Relaxed structures: P4/mmm CoPt(001) on Fm-3m SrS(100)

5 cells of CoPt(001) on 2 of SrS(100), with [2-10] along [001]; the film is strained by +0.8% and +0.8% in the plane and −0.9% along its normal. The learned potential PET-MAD placed the film on the substrate, for up to three pairs of terminations. DFT then relaxed up to 6 Å on each side of the interface, with the rest of the substrate held and the rest of the film rigid, and the same atoms of each slab alone.

The interface (20 Co, 20 Pt, 12 S and 12 Sr atoms), relaxed in r2SCAN+rVV10:
64
Lattice="4.2603 4.2603 0 -4.2603 4.2603 0 0 0 44.8" pbc="T T F"
S 0.004 0.003 7.259
Sr -2.126 2.133 7.305
S 0.004 4.264 7.259
Sr -2.126 6.393 7.305
Sr -4.255 4.264 10.247
Sr 0.005 4.264 10.247
S -2.127 2.134 10.262
S 2.133 2.134 10.262
S 0 0 13.269
Sr -2.13 2.13 13.269
Sr 2.13 2.13 13.269
S 0 4.26 13.269
Sr 0 0 16.281
S -2.13 2.13 16.281
S 2.13 2.13 16.281
Sr 0 4.26 16.281
S 0 0 19.276
Sr -2.13 2.13 19.295
Sr 2.13 2.13 19.296
S 0 4.26 19.276
S -2.129 2.129 22.201
Sr 0.001 4.26 22.269
Sr 4.26 4.26 22.269
S 2.13 2.129 22.788
Co 2.135 6.384 24.643
Co 0.547 1.288 24.909
Co 1.301 3.71 24.906
Co -1.292 4.794 24.909
Co -0.536 7.215 24.907
Pt -0.438 2.971 26.6
Pt -2.974 3.808 26.602
Pt 2.985 4.695 26.599
Pt 0.449 5.533 26.6
Pt -2.125 6.382 26.853
Co 0.366 1.24 28.49
Co 1.254 3.892 28.49
Co -1.242 4.613 28.491
Co 2.136 6.381 28.468
Co -0.356 7.264 28.491
Pt -0.421 2.974 30.327
Pt -2.977 3.826 30.327
Pt 2.987 4.678 30.327
Pt 0.431 5.53 30.327
Pt -2.125 6.382 30.327
Co 0.431 1.27 32.166
Co 1.283 3.826 32.166
Co -1.273 4.678 32.166
Co 2.135 6.382 32.166
Co -0.421 7.234 32.166
Pt -0.421 2.974 34.004
Pt -2.977 3.826 34.004
Pt 2.987 4.678 34.004
Pt 0.431 5.53 34.004
Pt -2.125 6.382 34.004
Co 0.431 1.27 35.842
Co 1.283 3.826 35.842
Co -1.273 4.678 35.842
Co 2.135 6.382 35.842
Co -0.421 7.234 35.842
Pt -0.421 2.974 37.681
Pt -2.977 3.826 37.681
Pt 2.987 4.678 37.681
Pt 0.431 5.53 37.681
Pt -2.125 6.382 37.681

The strained slab of P4/mmm CoPt(001) alone (20 Co and 20 Pt atoms), relaxed in r2SCAN+rVV10:
40
Lattice="4.2603 4.2603 0 -4.2603 4.2603 0 0 0 25.92" pbc="T T F"
Co 0.431 1.271 6.569
Co 1.283 3.827 6.569
Co -1.273 4.679 6.569
Co 2.135 6.383 6.569
Co -0.421 7.235 6.569
Pt -0.421 2.975 8.37
Pt -2.977 3.827 8.369
Pt 2.987 4.679 8.369
Pt 0.431 5.531 8.369
Pt -2.125 6.383 8.369
Co 0.431 1.271 10.196
Co 1.283 3.827 10.196
Co -1.273 4.679 10.196
Co 2.135 6.383 10.196
Co -0.421 7.235 10.196
Pt -0.421 2.975 12.041
Pt -2.977 3.827 12.041
Pt 2.987 4.679 12.041
Pt 0.431 5.531 12.041
Pt -2.125 6.383 12.041
Co 0.431 1.271 13.879
Co 1.283 3.827 13.879
Co -1.273 4.679 13.879
Co 2.135 6.383 13.879
Co -0.421 7.235 13.879
Pt -0.421 2.975 15.718
Pt -2.977 3.827 15.718
Pt 2.987 4.679 15.718
Pt 0.431 5.531 15.718
Pt -2.125 6.383 15.718
Co 0.431 1.271 17.556
Co 1.283 3.827 17.556
Co -1.273 4.679 17.556
Co 2.135 6.383 17.556
Co -0.421 7.235 17.556
Pt -0.421 2.975 19.394
Pt -2.977 3.827 19.394
Pt 2.987 4.679 19.394
Pt 0.431 5.531 19.394
Pt -2.125 6.383 19.394

The interface (20 Co, 20 Pt, 12 S and 12 Sr atoms), relaxed in r2SCAN+rVV10:
64
Lattice="4.2603 4.2603 0 -4.2603 4.2603 0 0 0 44.8" pbc="T T F"
S 0.004 0.003 7.149
S 0.004 4.264 7.149
Sr -2.126 2.133 7.195
Sr -2.126 6.393 7.195
Sr -4.255 4.264 10.137
Sr 0.005 4.264 10.137
S -2.127 2.134 10.153
S 2.133 2.134 10.153
S 0 0 13.159
Sr -2.13 2.13 13.159
Sr 2.13 2.13 13.159
S 0 4.26 13.159
Sr 0 0 16.172
S -2.13 2.13 16.172
S 2.13 2.13 16.172
Sr 0 4.26 16.172
S 0.003 0.021 19.168
Sr 2.13 2.152 19.186
S -0.026 4.253 19.165
Sr 2.107 6.382 19.188
S 2.152 2.196 22.211
Sr -4.234 4.267 22.161
Sr -0.081 4.266 22.155
S 2.046 6.34 22.22
Pt -1.42 6.868 24.647
Pt 1.217 5.993 24.654
Pt -0.502 0.906 24.95
Pt -2.231 4.3 24.883
Pt 0.298 3.437 24.967
Co -0.47 5.27 26.536
Co 0.264 7.605 26.533
Co 1.256 1.739 26.612
Co -1.467 2.597 26.614
Co 2.032 4.298 26.589
Pt -0.521 0.891 28.448
Pt 0.311 3.452 28.445
Pt -2.235 4.301 28.458
Pt 1.171 5.999 28.478
Pt -1.382 6.863 28.478
Co 1.173 1.745 30.277
Co -1.383 2.597 30.277
Co 2.025 4.301 30.277
Co -0.531 5.153 30.277
Co 0.321 7.709 30.277
Pt -0.531 0.893 32.116
Pt 0.321 3.449 32.116
Pt -2.235 4.301 32.116
Pt 1.173 6.005 32.116
Pt -1.383 6.857 32.116
Co 1.173 1.745 33.954
Co -1.383 2.597 33.954
Co 2.025 4.301 33.954
Co -0.531 5.153 33.954
Co 0.321 7.709 33.954
Pt -0.531 0.893 35.792
Pt 0.321 3.449 35.792
Pt -2.235 4.301 35.792
Pt 1.173 6.005 35.792
Pt -1.383 6.857 35.792
Co 1.173 1.745 37.631
Co -1.383 2.597 37.631
Co 2.025 4.301 37.631
Co -0.531 5.153 37.631
Co 0.321 7.709 37.631

The strained slab of P4/mmm CoPt(001) alone (20 Co and 20 Pt atoms), relaxed in r2SCAN+rVV10:
40
Lattice="4.2603 4.2603 0 -4.2603 4.2603 0 0 0 25.92" pbc="T T F"
Pt -0.536 0.89 6.589
Pt 0.316 3.446 6.589
Pt -2.24 4.298 6.589
Pt 1.168 6.002 6.589
Pt -1.388 6.854 6.589
Co 1.168 1.742 8.323
Co -1.388 2.594 8.323
Co 2.02 4.298 8.323
Co -0.536 5.15 8.323
Co 0.316 7.706 8.323
Pt -0.536 0.89 10.232
Pt 0.315 3.446 10.232
Pt -2.241 4.298 10.232
Pt 1.168 6.002 10.232
Pt -1.389 6.854 10.232
Co 1.167 1.742 12.041
Co -1.389 2.594 12.041
Co 2.019 4.298 12.041
Co -0.537 5.15 12.041
Co 0.315 7.706 12.041
Pt -0.537 0.89 13.879
Pt 0.315 3.446 13.879
Pt -2.241 4.298 13.879
Pt 1.167 6.002 13.879
Pt -1.389 6.854 13.879
Co 1.167 1.742 15.718
Co -1.389 2.594 15.718
Co 2.019 4.298 15.718
Co -0.537 5.15 15.718
Co 0.315 7.706 15.718
Pt -0.537 0.89 17.556
Pt 0.315 3.446 17.556
Pt -2.241 4.298 17.556
Pt 1.167 6.002 17.556
Pt -1.389 6.854 17.556
Co 1.167 1.742 19.394
Co -1.389 2.594 19.394
Co 2.019 4.298 19.394
Co -0.537 5.15 19.394
Co 0.315 7.706 19.394
